Relaxed crystal structures

Hf5Pt3 (P63/mcm), relaxed in r2SCAN:
{"group": "P6_3/mcm", "cell": {"a": 8.164, "c": 5.346}, "sites": [["Hf", "4d", "1/3", "2/3", 0], ["Hf", "6g", 0.2456, 0, 0.25], ["Pt", "6g", 0.6028, 0, 0.25]]}

Hf5Zn3 (P63/mcm), relaxed in r2SCAN:
{"group": "P6_3/mcm", "cell": {"a": 7.894, "c": 5.736}, "sites": [["Hf", "4d", "1/3", "2/3", 0], ["Hf", "6g", 0.2353, 0, 0.25], ["Zn", "6g", 0.6027, 0, 0.25]]}

Hf3Ti2Os3 (P63/mcm), relaxed in r2SCAN:
{"group": "P6_3/mcm", "cell": {"a": 7.717, "c": 5.376}, "sites": [["Ti", "4d", "1/3", "2/3", 0], ["Hf", "6g", 0.238, 0, 0.25], ["Os", "6g", 0.5902, 0, 0.25]]}

Hf5Rh3 (P63/mcm), relaxed in r2SCAN:
{"group": "P6_3/mcm", "cell": {"a": 7.915, "c": 5.511}, "sites": [["Hf", "4d", "1/3", "2/3", 0], ["Hf", "6g", 0.2401, 0, 0.25], ["Rh", "6g", 0.5999, 0, 0.25]]}

Hf3Ti2Ir3Cu (P63/mcm), relaxed in r2SCAN:
{"group": "P6_3/mcm", "cell": {"a": 8.171, "c": 5.283}, "sites": [["Ti", "4d", "1/3", "2/3", 0], ["Hf", "6g", 0.2844, 0, 0.25], ["Ir", "6g", 0.6009, 0, 0.25], ["Cu", "2b", 0, 0, 0]]}
